Relaxed crystal structures

BaCaLu2F10 (I4/mmm), relaxed in r2SCAN:
{"group": "I4/mmm", "cell": {"a": 8.046, "c": 11.583}, "sites": [["Ba", "4d", 0, 0.5, 0.25], ["Ca", "4e", 0, 0, 0.2571], ["Lu", "8h", 0.2621, 0.2621, 0], ["F", "8i", 0.3345, 0, 0], ["F", "16m", 0.174, 0.174, 0.1632], ["F", "16n", 0, 0.2315, 0.3906]]}

Cs2CaF4 (I4/mmm), relaxed in r2SCAN:
{"group": "I4/mmm", "cell": {"a": 4.49, "c": 14.87}, "sites": [["Cs", "4e", 0, 0, 0.3507], ["Ca", "2a", 0, 0, 0], ["F", "4c", 0, 0.5, 0], ["F", "4e", 0, 0, 0.1514]]}

CaPb3F8 (Pm-3m), relaxed in r2SCAN:
{"group": "Pm-3m", "cell": {"a": 5.804}, "sites": [["Ca", "1a", 0, 0, 0], ["Pb", "3c", 0, 0.5, 0.5], ["F", "8g", 0.2399, 0.2399, 0.2399]]}

Cs4CaF6 (R-3c), relaxed in r2SCAN:
{"group": "R-3c", "cell": {"a": 11.243, "c": 14.274}, "sites": [["Cs", "6a", 0, 0, 0.25], ["Cs", "18e", 0.3608, 0, 0.25], ["Ca", "6b", 0, 0, 0], ["F", "36f", 0.1727, 0.019, 0.0923]]}

Tl4CaF6 (R-3c), relaxed in r2SCAN:
{"group": "R-3c", "cell": {"a": 10.667, "c": 13.321}, "sites": [["Tl", "6a", 0, 0, 0.25], ["Tl", "18e", 0.3479, 0, 0.25], ["Ca", "6b", 0, 0, 0], ["F", "36f", 0.1843, 0.0282, 0.0987]]}

Rb4CaF6 (R-3c), relaxed in r2SCAN:
{"group": "R-3c", "cell": {"a": 10.719, "c": 13.447}, "sites": [["Rb", "6a", 0, 0, 0.25], ["Rb", "18e", 0.3606, 0, 0.25], ["Ca", "6b", 0, 0, 0], ["F", "36f", 0.1812, 0.0237, 0.0978]]}

Ba2CaPbF8 (P4/mmm), relaxed in r2SCAN:
{"group": "P4/mmm", "cell": {"a": 5.923, "c": 5.977}, "sites": [["Ca", "1a", 0, 0, 0], ["Pb", "1c", 0.5, 0.5, 0], ["Ba", "2e", 0, 0.5, 0.5], ["F", "8r", 0.2403, 0.2403, 0.2309]]}

Ca2Pb7F18 (P42/mnm), relaxed in r2SCAN:
{"group": "P4_2/mnm", "cell": {"a": 12.336, "c": 5.82}, "sites": [["Ca", "4f", 0.1667, 0.1667, 0], ["Pb", "4g", 0.1673, 0.8327, 0], ["Pb", "8i", 0.5003, 0.1693, 0], ["Pb", "2b", 0, 0, 0.5], ["F", "4d", 0, 0.5, 0.25], ["F", "16k", 0.0069, 0.1664, 0.239], ["F", "16k", 0.326, 0.1674, 0.2386]]}

CaPb3F8 (I4/mmm), relaxed in r2SCAN:
{"group": "I4/mmm", "cell": {"a": 5.806, "c": 11.595}, "sites": [["Ca", "2a", 0, 0, 0], ["Pb", "2b", 0, 0, 0.5], ["Pb", "4d", 0, 0.5, 0.25], ["F", "16m", 0.2393, 0.2393, 0.12]]}

Ca2Pb7F18 (P42/mnm), relaxed in PBEsol:
{"group": "P4_2/mnm", "cell": {"a": 12.292, "c": 5.799}, "sites": [["Ca", "4f", 0.1667, 0.1667, 0], ["Pb", "4g", 0.1673, 0.8327, 0], ["Pb", "8i", 0.5002, 0.1693, 0], ["Pb", "2b", 0, 0, 0.5], ["F", "4d", 0, 0.5, 0.25], ["F", "16k", 0.0068, 0.1664, 0.2391], ["F", "16k", 0.326, 0.1674, 0.2387]]}
